Relaxed structures from a DFT study of these cases:
- MoCl5 adsorbed on a full inhibitor layer of aniline (bound by aniline + OH* → C6H6N* + H2O; 4.2 per nm²) on Cu2O(100) with 5.6 bridging OH per nm² (a model of copper's native oxide)
- the reaction [C6H6N]* + MoCl5 → Cl* + [C6H6N]MoCl4 at a full inhibitor layer of aniline (bound by aniline + OH* → C6H6N* + H2O; 4.2 per nm²) on Cu2O(100) with 5.6 bridging OH per nm² (a model of copper's native oxide)
- the reaction O-H* + MoCl5 → O-MoCl4* + HCl at a full inhibitor layer of aniline (bound by aniline + OH* → C6H6N* + H2O; 4.2 per nm²) on Cu2O(100) with 5.6 bridging OH per nm² (a model of copper's native oxide)
- MoCl5 adsorbed on a full inhibitor layer of aniline (bound by aniline + OH* → C6H6N* + H2O; 4.2 per nm²), less one molecule per cell, on Cu2O(100) with 5.6 bridging OH per nm² (a model of copper's native oxide)
- the reaction O-H* + MoCl5 → O-MoCl4* + HCl at a full inhibitor layer of aniline (bound by aniline + OH* → C6H6N* + H2O; 4.2 per nm²), less one molecule per cell, on Cu2O(100) with 5.6 bridging OH per nm² (a model of copper's native oxide)
- the reaction [C6H6N]* + MoCl5 → Cl* + [C6H6N]MoCl4 at a full inhibitor layer of aniline (bound by aniline + OH* → C6H6N* + H2O; 4.2 per nm²), less one molecule per cell, on Cu2O(100) with 5.6 bridging OH per nm² (a model of copper's native oxide)

They can include metastable forms and reference structures, such as a clean host or a free molecule. Learned potentials proposed many of the starting structures, and made any amorphous part.

A slab (C30Cl5Cu64H41MoN5O35, net moment 3 μB), relaxed in r2SCAN+rVV10 with the first 56 atoms held:
181
Lattice="11.9648 0 0 0 11.9648 0 0 0 27.5" pbc="T T F"
H 2.984 0.804 6.008
H 8.967 0.816 6.012
H 5.975 3.802 6.002
H 11.955 3.81 6.005
H 2.991 6.791 6.003
H 8.97 6.787 6
H 5.982 9.79 6.003
H 11.963 9.783 6.015
O 5.976 2.989 6.521
O 11.957 2.994 6.521
O 2.989 5.976 6.522
O 8.971 5.975 6.521
O 5.98 8.975 6.521
O 11.962 8.967 6.53
O 2.984 11.954 6.526
O 8.966 11.963 6.525
Cu 1.565 0.014 7.71
Cu 4.402 0.014 7.711
Cu 7.549 0.019 7.711
Cu 10.384 0.017 7.71
Cu 1.411 3.013 7.706
Cu 4.558 3.011 7.706
Cu 7.394 3.013 7.707
Cu 10.54 3.014 7.707
Cu 1.57 6.001 7.706
Cu 4.406 5.999 7.708
Cu 7.552 5.999 7.706
Cu 10.388 6.001 7.708
Cu 1.416 8.988 7.714
Cu 4.563 8.997 7.706
Cu 7.397 8.995 7.708
Cu 10.542 8.988 7.713
O 5.975 0.001 8.656
O 2.984 2.989 8.651
O 8.967 2.991 8.653
O 5.98 5.982 8.652
O 11.962 5.983 8.652
O 2.992 8.972 8.655
O 8.968 8.971 8.656
O 11.957 11.963 8.655
Cu 2.983 1.487 9.713
Cu 5.978 1.505 9.71
Cu 8.969 1.488 9.714
Cu 11.959 1.503 9.708
Cu 2.985 4.491 9.708
Cu 5.98 4.481 9.716
Cu 8.97 4.493 9.71
Cu 11.96 4.482 9.714
Cu 2.989 7.469 9.715
Cu 5.978 7.486 9.708
Cu 8.969 7.469 9.718
Cu 11.961 7.485 9.71
Cu 2.986 10.476 9.71
Cu 5.977 10.463 9.717
Cu 8.969 10.476 9.71
Cu 11.958 10.46 9.715
O 0.037 2.992 10.794
O 5.968 2.991 10.779
O 2.938 5.973 10.798
O 9.043 5.976 10.799
O 6.037 8.974 10.791
O 11.913 8.972 10.781
O 3.031 11.963 10.783
O 8.925 11.957 10.785
Cu 1.514 0.09 11.816
Cu 10.438 0.086 11.82
Cu 7.5 2.982 11.789
Cu 10.49 2.994 11.836
Cu 4.473 6.015 11.821
Cu 7.529 6.032 11.845
Cu 1.484 8.902 11.784
Cu 4.519 8.908 11.82
Cu 1.543 3.024 11.857
Cu 4.509 3.029 11.891
Cu 1.482 5.941 11.94
Cu 10.517 5.907 11.914
Cu 7.512 8.915 11.894
Cu 10.466 8.912 11.912
Cu 4.512 11.93 11.877
Cu 7.451 11.91 11.883
O 11.954 0.193 12.838
O 2.989 8.813 12.825
O 8.977 2.969 12.868
O 5.991 6.14 12.857
O 3.021 3.074 12.952
O 8.984 8.795 12.992
O 5.979 11.873 12.978
O 0.007 5.894 13.054
Cu 0.164 10.499 13.631
Cu 6.217 4.551 13.745
Cu 3.033 10.465 13.65
Cu 8.953 1.36 13.772
Cu 6.203 1.541 13.819
Cu 3.064 1.464 13.852
Cu 0.309 1.638 13.948
Cu 9.005 4.493 13.916
Cu 3.145 7.297 13.882
Cu 0.104 7.556 13.887
Cu 9.08 10.389 13.887
Cu 3.121 4.601 13.986
Cu 9.172 7.237 13.967
Cu 6.061 7.635 13.95
Cu 6.141 10.341 14.002
Cu 0.295 4.356 14.057
O 6.489 3.087 14.803
O 2.962 11.868 14.831
N 0.428 9.113 14.883
O 9.009 11.886 14.926
H 1.431 9.155 15.079
H 10.495 5.697 15.204
N 9.479 5.816 15.157
N 3.481 5.995 15.188
N 0.58 2.949 15.27
H 4.496 5.926 15.293
N 6.314 8.954 15.26
H 9.927 2.467 15.438
H 3.645 9.065 15.415
H 1.565 2.971 15.544
H 5.812 3.077 15.508
H 7.294 8.915 15.545
H 3.668 11.849 15.495
H 9.687 11.943 15.614
H 0.987 6.744 15.947
H 6.964 6.303 16.022
C 11.699 9.577 16.05
H 10.362 7.915 16.129
H 0.969 11.333 16.264
Cl 6.107 0.226 16.447
C 10.411 2.541 16.411
Cl 3.862 2.586 16.401
C 4.133 9.129 16.387
C 5.523 9.052 16.442
C 11.775 2.827 16.465
C 9.011 5.852 16.499
C 2.94 6.038 16.503
C 10.633 8.86 16.581
C 0.123 10.776 16.663
C 7.686 6.145 16.821
C 1.639 6.458 16.77
H 10.947 5.378 17.289
H 4.762 5.318 17.369
H 8.612 2.129 17.493
C 9.926 5.647 17.533
H 2.299 9.342 17.476
C 3.378 9.281 17.54
C 9.669 2.359 17.567
C 3.765 5.69 17.574
C 0.417 2.972 17.716
C 6.139 9.136 17.689
H 7.22 9.132 17.744
C 9.955 9.328 17.702
H 1.473 3.211 17.777
C 11.399 11.246 17.772
C 1.198 6.581 18.083
H 9.167 8.719 18.129
H 11.708 0.213 18.23
Mo 5.183 1.392 18.184
C 7.304 6.259 18.151
H 0.204 6.966 18.273
C 10.321 10.531 18.292
H 6.278 6.506 18.389
Cl 6.134 3.373 18.684
C 10.279 2.481 18.811
C 4.001 9.335 18.782
C 5.385 9.259 18.847
C 11.632 2.798 18.874
C 3.315 5.787 18.88
C 9.54 5.768 18.858
Cl 3.205 0.833 19.123
C 2.029 6.246 19.144
C 8.226 6.084 19.177
H 9.781 10.907 19.153
H 10.274 5.605 19.639
H 9.697 2.342 19.714
H 3.977 5.505 19.691
H 3.411 9.448 19.682
Cl 6.518 0.319 19.758
H 0.158 2.907 19.835
H 5.89 9.326 19.802
H 7.915 6.18 20.21
H 1.681 6.349 20.165

A slab (C30Cu64H41N5O35), relaxed in r2SCAN+rVV10 with the first 56 atoms held:
175
Lattice="11.9648 0 0 0 11.9648 0 0 0 27.5" pbc="T T F"
H 2.984 0.804 6.008
H 8.967 0.816 6.012
H 5.975 3.802 6.002
H 11.955 3.81 6.005
H 2.991 6.791 6.003
H 8.97 6.787 6
H 5.982 9.79 6.003
H 11.963 9.783 6.015
O 5.976 2.989 6.521
O 11.957 2.994 6.521
O 2.989 5.976 6.522
O 8.971 5.975 6.521
O 5.98 8.975 6.521
O 11.962 8.967 6.53
O 2.984 11.954 6.526
O 8.966 11.963 6.525
Cu 1.565 0.014 7.71
Cu 4.402 0.014 7.711
Cu 7.549 0.019 7.711
Cu 10.384 0.017 7.71
Cu 1.411 3.013 7.706
Cu 4.558 3.011 7.706
Cu 7.394 3.013 7.707
Cu 10.54 3.014 7.707
Cu 1.57 6.001 7.706
Cu 4.406 5.999 7.708
Cu 7.552 5.999 7.706
Cu 10.388 6.001 7.708
Cu 1.416 8.988 7.714
Cu 4.563 8.997 7.706
Cu 7.397 8.995 7.708
Cu 10.542 8.988 7.713
O 5.975 0.001 8.656
O 2.984 2.989 8.651
O 8.967 2.991 8.653
O 5.98 5.982 8.652
O 11.962 5.983 8.652
O 2.992 8.972 8.655
O 8.968 8.971 8.656
O 11.957 11.963 8.655
Cu 2.983 1.487 9.713
Cu 5.978 1.505 9.71
Cu 8.969 1.488 9.714
Cu 11.959 1.503 9.708
Cu 2.985 4.491 9.708
Cu 5.98 4.481 9.716
Cu 8.97 4.493 9.71
Cu 11.96 4.482 9.714
Cu 2.989 7.469 9.715
Cu 5.978 7.486 9.708
Cu 8.969 7.469 9.718
Cu 11.961 7.485 9.71
Cu 2.986 10.476 9.71
Cu 5.977 10.463 9.717
Cu 8.969 10.476 9.71
Cu 11.958 10.46 9.715
O 5.989 2.995 10.784
O 11.947 2.994 10.791
O 2.987 5.975 10.804
O 9.005 5.976 10.803
O 0.02 8.971 10.789
O 5.991 8.972 10.791
O 2.948 11.96 10.78
O 8.976 11.959 10.777
Cu 4.456 0.005 11.818
Cu 7.472 0.012 11.823
Cu 1.492 2.998 11.839
Cu 7.488 3.007 11.842
Cu 7.503 8.932 11.85
Cu 1.464 0.057 11.857
Cu 10.446 0.055 11.869
Cu 4.498 3.009 11.851
Cu 10.457 3.002 11.868
Cu 1.514 5.972 11.923
Cu 4.511 6.002 11.852
Cu 7.519 6.009 11.899
Cu 10.505 5.953 11.884
Cu 1.524 8.938 11.854
Cu 4.514 8.944 11.896
Cu 10.513 8.934 11.892
O 5.961 0.053 12.856
O 11.938 0.146 12.922
O 2.993 2.984 12.901
O 8.961 2.977 12.93
O 6 6.083 12.946
O 8.998 8.846 12.927
O 3.003 8.874 12.949
O 0.012 5.983 13.002
Cu 0.166 10.437 13.688
Cu 6.114 10.392 13.721
Cu 8.868 1.348 13.797
Cu 6.05 1.605 13.835
Cu 6.131 4.453 13.813
Cu 3.118 10.503 13.815
Cu 9.015 10.46 13.816
Cu 3.117 1.413 13.855
Cu 0.26 1.666 13.928
Cu 3.12 4.554 13.863
Cu 8.968 4.555 13.9
Cu 3.17 7.28 13.887
Cu 9.152 7.256 13.875
Cu 0.098 7.614 13.902
Cu 6.031 7.685 13.906
Cu 0.247 4.415 13.968
O 6.203 3.029 15.006
N 0.416 9.095 15.01
O 3.108 11.933 14.996
O 8.845 11.887 14.974
N 3.531 5.892 15.121
N 6.33 9.105 15.098
N 0.543 3.021 15.203
H 4.548 5.805 15.19
N 9.42 5.883 15.151
H 1.407 9.179 15.243
H 10.428 5.75 15.263
H 7.318 9.174 15.346
H 9.883 2.61 15.428
H 1.534 3.06 15.44
H 5.435 3.053 15.592
H 3.87 11.883 15.59
H 9.567 11.926 15.619
H 6.876 6.462 15.765
H 10.061 8.154 15.916
H 1.152 6.795 15.977
H 4 8.153 15.998
C 11.605 9.619 16.085
C 5.548 9.62 16.168
C 10.388 2.696 16.388
C 11.765 2.935 16.41
C 3.009 5.822 16.438
C 8.858 6.001 16.445
C 10.382 9.05 16.434
C 4.326 9.045 16.521
H 1.022 11.221 16.501
C 7.517 6.339 16.635
H 6.929 11.216 16.595
C 1.761 6.357 16.763
C 0.076 10.761 16.776
C 5.985 10.754 16.873
H 4.765 4.859 17.226
H 10.704 5.539 17.438
C 9.593 9.608 17.435
H 8.596 2.397 17.507
C 3.788 5.271 17.463
C 3.546 9.592 17.533
C 9.665 2.574 17.563
C 0.433 3.073 17.648
C 9.671 5.844 17.571
H 1.496 3.29 17.684
H 8.653 9.133 17.697
H 2.604 9.12 17.79
C 11.248 11.319 17.769
C 7.019 6.574 17.91
C 5.202 11.293 17.885
H 5.985 6.877 18.029
C 1.328 6.387 18.082
C 10.016 10.753 18.099
C 3.974 10.723 18.218
H 11.583 0.252 18.274
H 0.372 6.844 18.313
H 5.555 0.207 18.415
C 10.302 2.695 18.794
C 11.668 2.952 18.825
C 3.349 5.302 18.78
C 9.166 6.061 18.844
H 9.4 11.202 18.869
C 7.841 6.441 19.025
H 3.364 11.151 19.003
C 2.121 5.869 19.101
H 3.984 4.894 19.558
H 9.738 2.609 19.715
H 9.821 5.932 19.699
H 0.215 3.065 19.774
H 7.452 6.633 20.017
H 1.786 5.91 20.13

A slab (C30Cl5Cu64H41MoN5O35, net moment 1 μB), relaxed in r2SCAN+rVV10 with the first 56 atoms held:
181
Lattice="11.9648 0 0 0 11.9648 0 0 0 27.5" pbc="T T F"
H 2.984 0.804 6.008
H 8.967 0.816 6.012
H 5.975 3.802 6.002
H 11.955 3.81 6.005
H 2.991 6.791 6.003
H 8.97 6.787 6
H 5.982 9.79 6.003
H 11.963 9.783 6.015
O 5.976 2.989 6.521
O 11.957 2.994 6.521
O 2.989 5.976 6.522
O 8.971 5.975 6.521
O 5.98 8.975 6.521
O 11.962 8.967 6.53
O 2.984 11.954 6.526
O 8.966 11.963 6.525
Cu 1.565 0.014 7.71
Cu 4.402 0.014 7.711
Cu 7.549 0.019 7.711
Cu 10.384 0.017 7.71
Cu 1.411 3.013 7.706
Cu 4.558 3.011 7.706
Cu 7.394 3.013 7.707
Cu 10.54 3.014 7.707
Cu 1.57 6.001 7.706
Cu 4.406 5.999 7.708
Cu 7.552 5.999 7.706
Cu 10.388 6.001 7.708
Cu 1.416 8.988 7.714
Cu 4.563 8.997 7.706
Cu 7.397 8.995 7.708
Cu 10.542 8.988 7.713
O 5.975 0.001 8.656
O 2.984 2.989 8.651
O 8.967 2.991 8.653
O 5.98 5.982 8.652
O 11.962 5.983 8.652
O 2.992 8.972 8.655
O 8.968 8.971 8.656
O 11.957 11.963 8.655
Cu 2.983 1.487 9.713
Cu 5.978 1.505 9.71
Cu 8.969 1.488 9.714
Cu 11.959 1.503 9.708
Cu 2.985 4.491 9.708
Cu 5.98 4.481 9.716
Cu 8.97 4.493 9.71
Cu 11.96 4.482 9.714
Cu 2.989 7.469 9.715
Cu 5.978 7.486 9.708
Cu 8.969 7.469 9.718
Cu 11.961 7.485 9.71
Cu 2.986 10.476 9.71
Cu 5.977 10.463 9.717
Cu 8.969 10.476 9.71
Cu 11.958 10.46 9.715
O 0.015 2.991 10.806
O 6.004 2.988 10.78
O 2.87 5.974 10.8
O 9.067 5.978 10.809
O 0.022 8.972 10.795
O 6.032 8.971 10.796
O 2.919 11.963 10.771
O 8.962 11.963 10.764
Cu 1.434 0.065 11.831
Cu 10.441 0.114 11.819
Cu 4.475 3.069 11.814
Cu 7.538 3.142 11.809
Cu 4.404 6.068 11.816
Cu 7.504 6.075 11.783
Cu 4.515 8.88 11.843
Cu 4.443 11.818 11.764
Cu 7.456 11.808 11.782
Cu 1.532 3.03 11.862
Cu 10.487 3.095 11.889
Cu 1.531 8.9 11.85
Cu 7.546 8.862 11.864
Cu 10.526 8.861 11.91
Cu 1.454 5.93 11.993
Cu 10.521 5.92 11.961
O 5.96 6.253 12.775
O 5.942 11.653 12.789
O 11.907 0.164 12.885
O 3.024 3.119 12.946
O 8.987 3.23 12.941
O 3.022 8.762 12.929
O 9.03 8.729 12.972
O 11.963 5.889 13.132
Cu 5.985 1.378 13.504
Cu 6.012 4.557 13.511
Cu 8.894 1.559 13.725
Cu 9.029 10.405 13.729
Cu 0.086 10.511 13.738
Cu 3.207 1.474 13.809
Cu 3.281 10.37 13.783
Cu 0.441 1.616 13.893
Cu 2.986 4.724 13.929
Cu 3.007 7.193 13.933
Cu 0.1 7.609 13.893
Cu 6.169 10.212 13.914
Cu 6.23 7.616 13.996
Cu 0.228 4.296 14.107
Cu 9.354 7.298 14.108
Cu 9.241 4.602 14.199
O 6.071 2.948 14.382
O 8.975 11.952 14.701
O 3.303 11.876 14.81
N 0.531 9.138 14.929
H 1.554 9.193 14.904
N 0.762 2.87 15.238
N 6.618 8.957 15.246
H 8.238 0.012 15.339
H 10.831 5.834 15.29
H 7.632 9.048 15.331
H 1.76 3.057 15.354
N 3.302 5.996 15.385
N 9.825 5.999 15.37
H 4.05 11.943 15.43
H 4.307 5.8 15.515
H 10.798 1.065 15.736
H 0.805 6.763 15.918
Cl 6.287 5.362 16.036
H 4.084 8.489 15.956
H 10.133 8.662 16.137
Cl 3.786 2.751 16.239
Cl 8.546 2.876 16.175
Cl 6.217 0.484 16.345
Mo 6.215 2.907 16.272
C 0.15 9.471 16.262
C 0.285 2.451 16.52
C 6.045 9.144 16.523
C 11.245 1.494 16.628
C 2.721 6.07 16.598
H 7.998 7.472 16.673
H 2.04 10.409 16.675
C 9.521 5.982 16.766
C 1.398 6.498 16.79
C 4.702 8.862 16.769
C 10.859 9.158 16.776
C 1.083 10.105 17.09
H 10.965 4.453 17.193
C 8.55 6.805 17.32
H 7.862 9.907 17.37
H 1.641 3.701 17.621
C 10.219 5.116 17.61
C 6.828 9.642 17.568
C 0.858 2.96 17.689
H 3.806 4.646 17.714
C 3.524 5.714 17.802
H 4.513 6.19 17.765
H 9.987 0.361 17.925
C 10.789 1.087 17.872
C 0.891 6.683 18.05
C 4.168 9.043 18.038
C 10.573 9.408 18.114
H 11.86 7.092 18.155
H 3.127 8.805 18.215
C 0.792 10.349 18.422
H 9.612 9.109 18.514
Cl 6.072 3.152 18.612
C 8.259 6.75 18.676
C 6.289 9.832 18.829
C 0.426 2.521 18.932
C 11.522 9.985 18.949
C 11.36 1.592 19.032
C 9.947 5.076 18.97
H 1.533 10.84 19.044
C 2.896 5.925 19.114
H 7.477 7.387 19.073
C 4.956 9.525 19.077
C 1.634 6.383 19.229
C 8.959 5.89 19.511
H 10.498 4.384 19.595
H 6.914 10.237 19.618
H 0.892 2.921 19.825
H 11.01 1.263 20.003
H 3.498 5.685 19.984
H 11.293 10.17 19.991
H 4.532 9.67 20.063
H 1.171 6.54 20.195
H 8.724 5.84 20.567

A slab (C30Cl4Cu64H40MoN5O35, net moment 1 μB), relaxed in r2SCAN+rVV10 with the first 56 atoms held:
179
Lattice="11.9648 0 0 0 11.9648 0 0 0 27.5" pbc="T T F"
H 2.984 0.804 6.008
H 8.967 0.816 6.012
H 5.975 3.802 6.002
H 11.955 3.81 6.005
H 2.991 6.791 6.003
H 8.97 6.787 6
H 5.982 9.79 6.003
H 11.963 9.783 6.015
O 5.976 2.989 6.521
O 11.957 2.994 6.521
O 2.989 5.976 6.522
O 8.971 5.975 6.521
O 5.98 8.975 6.521
O 11.962 8.967 6.53
O 2.984 11.954 6.526
O 8.966 11.963 6.525
Cu 1.565 0.014 7.71
Cu 4.402 0.014 7.711
Cu 7.549 0.019 7.711
Cu 10.384 0.017 7.71
Cu 1.411 3.013 7.706
Cu 4.558 3.011 7.706
Cu 7.394 3.013 7.707
Cu 10.54 3.014 7.707
Cu 1.57 6.001 7.706
Cu 4.406 5.999 7.708
Cu 7.552 5.999 7.706
Cu 10.388 6.001 7.708
Cu 1.416 8.988 7.714
Cu 4.563 8.997 7.706
Cu 7.397 8.995 7.708
Cu 10.542 8.988 7.713
O 5.975 0.001 8.656
O 2.984 2.989 8.651
O 8.967 2.991 8.653
O 5.98 5.982 8.652
O 11.962 5.983 8.652
O 2.992 8.972 8.655
O 8.968 8.971 8.656
O 11.957 11.963 8.655
Cu 2.983 1.487 9.713
Cu 5.978 1.505 9.71
Cu 8.969 1.488 9.714
Cu 11.959 1.503 9.708
Cu 2.985 4.491 9.708
Cu 5.98 4.481 9.716
Cu 8.97 4.493 9.71
Cu 11.96 4.482 9.714
Cu 2.989 7.469 9.715
Cu 5.978 7.486 9.708
Cu 8.969 7.469 9.718
Cu 11.961 7.485 9.71
Cu 2.986 10.476 9.71
Cu 5.977 10.463 9.717
Cu 8.969 10.476 9.71
Cu 11.958 10.46 9.715
O 6.021 2.987 10.785
O 11.878 2.99 10.801
O 2.913 5.979 10.799
O 9.074 5.975 10.81
O 6.08 8.97 10.796
O 11.943 8.972 10.795
O 2.954 11.962 10.774
O 8.948 11.963 10.762
Cu 1.442 0.054 11.808
Cu 10.424 0.098 11.82
Cu 1.46 3.061 11.797
Cu 4.466 3.075 11.768
Cu 4.465 6.045 11.794
Cu 7.521 6.012 11.796
Cu 1.509 8.925 11.82
Cu 4.561 8.908 11.837
Cu 4.49 11.843 11.769
Cu 7.466 11.867 11.817
Cu 7.455 3.117 11.938
Cu 10.402 3.088 11.916
Cu 7.567 8.823 11.897
Cu 10.501 8.844 11.935
Cu 10.537 5.926 11.952
Cu 1.471 5.964 11.957
O 2.973 3.146 12.842
O 5.998 6.087 12.812
O 5.972 11.745 12.844
O 11.905 0.156 12.862
O 3.029 8.855 12.86
O 8.93 3.212 13.029
O 9.031 8.684 13.034
O 0.026 5.921 13.106
Cu 5.748 1.427 13.64
Cu 5.731 4.439 13.649
Cu 3.104 1.473 13.665
Cu 3.165 10.47 13.732
Cu 8.916 1.52 13.757
Cu 9.05 10.377 13.759
Cu 0.142 10.529 13.753
Cu 0.455 1.614 13.85
Cu 3.073 4.693 13.911
Cu 3.163 7.356 13.938
Cu 6.154 7.547 13.944
Cu 0.128 7.628 13.897
Cu 6.19 10.23 13.881
Cu 0.323 4.326 14.058
Cu 9.336 4.592 14.208
Cu 9.438 7.26 14.159
O 5.357 2.905 14.663
O 9.029 11.924 14.742
O 3.144 0.001 14.793
N 0.57 9.15 14.934
H 1.594 9.153 14.927
N 0.932 2.883 15.134
H 1.939 3.063 15.146
N 3.392 6.02 15.235
N 6.598 8.903 15.155
H 7.619 8.92 15.201
H 10.937 5.802 15.348
H 3.915 0.045 15.39
H 4.396 5.921 15.408
N 9.926 5.936 15.402
H 8.318 11.932 15.402
H 0.831 6.643 15.805
H 10.88 1.282 15.879
Cl 6.509 5.206 16.034
H 4.092 8.521 16.036
H 10.162 8.711 16.133
Cl 5.912 0.413 16.349
Mo 6.174 2.814 16.334
C 0.189 9.49 16.266
C 0.569 2.531 16.467
Cl 8.432 2.578 16.452
C 2.781 6.124 16.522
C 6.101 9.136 16.462
C 11.455 1.683 16.71
C 1.439 6.459 16.687
H 8.158 7.483 16.688
H 2.1 10.376 16.691
C 9.584 5.897 16.794
C 4.767 8.913 16.793
C 10.888 9.206 16.772
C 1.129 10.108 17.097
H 10.936 4.285 17.229
H 7.994 9.856 17.175
C 8.654 6.773 17.338
H 2.173 3.657 17.361
C 6.965 9.634 17.442
C 1.33 2.999 17.54
C 10.202 4.971 17.634
H 4.613 5.715 17.569
C 3.562 5.942 17.669
C 11.121 1.335 18.01
C 0.897 6.628 17.954
H 11.831 6.933 18.055
C 4.314 9.16 18.081
C 10.593 9.481 18.103
H 10.278 0.677 18.179
Cl 4.951 2.985 18.241
H 3.281 8.948 18.326
C 0.829 10.38 18.421
H 9.625 9.2 18.5
C 8.321 6.715 18.683
C 6.51 9.882 18.726
C 1 2.634 18.837
C 3.007 6.07 18.933
C 11.543 10.055 18.937
C 9.888 4.923 18.984
H 1.574 10.857 19.047
C 11.872 1.807 19.08
C 1.673 6.421 19.087
H 7.572 7.395 19.072
C 5.18 9.642 19.056
C 8.939 5.789 19.515
H 7.195 10.278 19.467
H 10.386 4.197 19.614
H 1.602 3.007 19.658
H 3.641 5.916 19.799
H 11.309 10.255 19.975
H 11.614 1.525 20.093
H 1.239 6.547 20.072
H 4.821 9.829 20.061
H 8.683 5.744 20.567

A slab (C30Cl5Cu64H41MoN5O35, net moment 1 μB), relaxed in r2SCAN+rVV10 with the first 56 atoms held:
181
Lattice="11.9648 0 0 0 11.9648 0 0 0 27.5" pbc="T T F"
H 2.984 0.804 6.008
H 8.967 0.816 6.012
H 5.975 3.802 6.002
H 11.955 3.81 6.005
H 2.991 6.791 6.003
H 8.97 6.787 6
H 5.982 9.79 6.003
H 11.963 9.783 6.015
O 5.976 2.989 6.521
O 11.957 2.994 6.521
O 2.989 5.976 6.522
O 8.971 5.975 6.521
O 5.98 8.975 6.521
O 11.962 8.967 6.53
O 2.984 11.954 6.526
O 8.966 11.963 6.525
Cu 1.565 0.014 7.71
Cu 4.402 0.014 7.711
Cu 7.549 0.019 7.711
Cu 10.384 0.017 7.71
Cu 1.411 3.013 7.706
Cu 4.558 3.011 7.706
Cu 7.394 3.013 7.707
Cu 10.54 3.014 7.707
Cu 1.57 6.001 7.706
Cu 4.406 5.999 7.708
Cu 7.552 5.999 7.706
Cu 10.388 6.001 7.708
Cu 1.416 8.988 7.714
Cu 4.563 8.997 7.706
Cu 7.397 8.995 7.708
Cu 10.542 8.988 7.713
O 5.975 0.001 8.656
O 2.984 2.989 8.651
O 8.967 2.991 8.653
O 5.98 5.982 8.652
O 11.962 5.983 8.652
O 2.992 8.972 8.655
O 8.968 8.971 8.656
O 11.957 11.963 8.655
Cu 2.983 1.487 9.713
Cu 5.978 1.505 9.71
Cu 8.969 1.488 9.714
Cu 11.959 1.503 9.708
Cu 2.985 4.491 9.708
Cu 5.98 4.481 9.716
Cu 8.97 4.493 9.71
Cu 11.96 4.482 9.714
Cu 2.989 7.469 9.715
Cu 5.978 7.486 9.708
Cu 8.969 7.469 9.718
Cu 11.961 7.485 9.71
Cu 2.986 10.476 9.71
Cu 5.977 10.463 9.717
Cu 8.969 10.476 9.71
Cu 11.958 10.46 9.715
O 3.123 -0.001 10.792
O 6.013 2.983 10.774
O 11.96 2.993 10.781
O 3.001 5.979 10.806
O 9.018 5.972 10.798
O 5.997 8.972 10.785
O 11.906 8.974 10.777
O 8.814 11.961 10.793
Cu 4.439 8.93 11.739
Cu 1.553 0.048 11.751
Cu 10.36 0.046 11.784
Cu 10.466 2.942 11.85
Cu 1.541 3.089 11.772
Cu 4.519 3.087 11.823
Cu 4.556 6.002 11.831
Cu 1.445 8.973 11.819
Cu 7.529 8.955 11.792
Cu 7.49 2.927 11.859
Cu 7.508 5.988 11.872
Cu 10.523 6.008 11.874
Cu 1.52 6.055 11.911
Cu 10.432 8.988 11.87
Cu 4.577 11.871 11.942
Cu 7.414 11.854 12.007
O 11.945 0.15 12.703
O 2.966 8.914 12.829
O 8.979 2.863 12.921
O 3.019 3.198 12.862
O 6.022 6.006 12.898
O 8.952 8.936 12.939
O 0.025 6.115 13.001
O 5.967 11.777 13.154
Cu 3.113 1.547 13.669
Cu 0.319 1.657 13.712
Cu 3.082 10.502 13.747
Cu 0.012 10.568 13.705
Cu 6.031 4.414 13.756
Cu 9.123 4.476 13.799
Cu 9.102 7.282 13.791
Cu 8.925 1.329 13.923
Cu 5.996 1.484 13.923
Cu 0.299 4.504 13.878
Cu 3.203 4.762 13.852
Cu 3.153 7.46 13.943
Cu 11.938 7.758 13.903
Cu 9.005 10.501 13.914
Cl 6.361 8.687 14.721
O 3.209 0.079 14.773
N 0.751 3.018 14.938
H 1.771 3.044 14.996
O 5.923 3.008 14.955
N 9.506 5.864 14.986
N 0.135 9.257 15.047
Cu 5.907 11.097 14.954
H 10.525 5.88 15.072
O 8.886 11.903 15.127
N 3.522 6.093 15.154
H 4.535 6.046 15.275
H 1.102 9.336 15.37
H 2.531 0.043 15.462
Cu 4.396 9.031 15.493
H 6.605 3.028 15.64
H 10.165 3.088 15.723
H 6.917 5.806 15.685
H 9.752 8.167 15.707
H 9.649 11.897 15.727
H 1.239 7.229 15.957
C 11.25 9.625 16.14
C 0.261 2.795 16.249
C 8.974 5.812 16.299
C 2.909 5.978 16.437
C 10.04 8.976 16.368
C 10.862 2.853 16.525
C 7.599 5.771 16.533
C 1.73 6.656 16.737
H 0.587 11.195 16.848
Cl 3.035 9.843 16.947
N 6.124 11.237 16.893
C 11.62 10.662 17.008
H 7.079 10.88 17.008
H 2.215 2.47 17.062
H 3.914 0.621 17.164
H 4.411 4.648 17.194
H 10.915 5.832 17.208
C 1.153 2.509 17.285
C 3.53 5.232 17.441
C 9.846 5.821 17.389
C 9.228 9.316 17.445
C 6.042 0.557 17.473
H 8.31 8.759 17.612
C 4.753 1.067 17.687
H 8.147 0.824 17.829
C 10.41 2.678 17.822
C 7.121 5.732 17.835
C 7.156 1.231 18
H 9.354 2.787 18.016
H 6.054 5.708 18.006
C 1.232 6.67 18.033
C 10.819 10.99 18.092
H 0.35 7.261 18.255
C 9.618 10.32 18.321
C 4.579 2.181 18.513
Mo 4.94 10.488 18.515
C 0.692 2.323 18.581
H 3.581 2.547 18.709
C 3.027 5.25 18.735
C 9.361 5.801 18.688
Cl 5.31 8.261 18.667
C 6.961 2.345 18.786
H 11.144 11.774 18.765
C 11.298 2.42 18.86
C 7.993 5.755 18.92
C 1.886 5.979 19.045
C 5.671 2.807 19.07
H 7.805 2.859 19.227
H 9.002 10.567 19.176
H 1.395 2.103 19.377
H 3.536 4.699 19.518
H 10.061 5.817 19.516
H 5.545 3.664 19.72
Cl 3.213 11.232 19.832
H 10.936 2.295 19.874
H 7.604 5.751 19.932
H 1.519 6.016 20.062
Cl 6.546 10.889 20.146
